Relaxed surfaces of Cu2ZnGeS4 (I-42m)

Miller indices refer to the conventional cell with roughly a = 5.3 Å, c = 10.6 Å. A slab's termination, or an adsorbate's site, needn't be the most stable one. Unless it was free, the lattice is the bulk crystal's, which may come from another functional.

A (102) slab (18 Cu, 9 Ge, 36 S and 9 Zn atoms), relaxed in r2SCAN+rVV10 with the first 24 atoms held:
72
Lattice="5.2383 0 0 0 14.8855 0 0 0 29.0971" pbc="T T F"
S 3.977 0.016 12.72
Zn 2.619 1.913 12.688
S 3.977 3.809 12.656
Cu 2.619 5.634 12.688
S 3.881 7.526 12.652
Ge 2.619 9.355 12.688
S 3.881 11.185 12.724
Cu 2.619 13.077 12.688
Ge 0 0.069 14.549
Cu 0 3.791 14.549
Zn 0 7.512 14.549
S 1.357 9.408 14.517
Cu 0 11.233 14.549
S 1.262 13.126 14.512
S 1.262 1.898 14.585
S 1.357 5.615 14.58
S 3.977 0.122 16.377
Cu 2.619 1.947 16.409
S 3.881 3.839 16.373
Ge 2.619 5.669 16.409
S 3.881 7.498 16.445
Cu 2.619 9.39 16.409
S 3.977 11.215 16.441
Zn 2.619 13.111 16.409
S 1.396 1.976 6.708
S 1.221 9.401 6.757
S 1.397 5.713 7.016
S 1.414 13.074 7.077
Zn 0.36 0.219 7.522
Cu 0.489 3.782 7.522
Cu 0.3 11.209 7.583
Ge 0.515 7.597 7.728
Cu 2.421 1.891 8.707
Cu 2.343 9.297 8.746
S 3.896 7.563 8.942
S 3.804 11.141 8.93
Ge 2.614 13.064 8.931
S 3.829 0.065 9.013
S 4.001 3.623 8.951
Zn 2.683 5.49 8.956
Cu 5.228 0.068 10.81
S 1.319 1.916 10.75
Ge 0.013 3.73 10.813
Cu 5.213 7.468 10.793
S 1.333 9.303 10.827
Zn 5.217 11.215 10.807
S 1.336 13.112 10.806
S 1.277 5.605 10.856
S 1.277 9.419 18.241
Cu 5.228 0.071 18.287
S 1.336 1.912 18.292
Zn 5.217 3.809 18.29
S 1.333 5.721 18.27
Cu 5.213 7.556 18.304
Ge 0.013 11.294 18.284
S 1.319 13.108 18.347
S 3.829 0.074 20.084
Zn 2.683 9.534 20.141
S 4.001 11.401 20.146
Ge 2.614 1.96 20.166
S 3.804 3.883 20.167
S 3.896 7.461 20.155
Cu 2.343 5.727 20.351
Cu 2.421 13.133 20.39
Ge 0.515 7.427 21.369
Cu 0.3 3.815 21.514
Cu 0.489 11.242 21.575
Zn 0.36 14.805 21.575
S 1.414 1.95 22.02
S 1.397 9.311 22.081
S 1.221 5.623 22.34
S 1.396 13.048 22.389
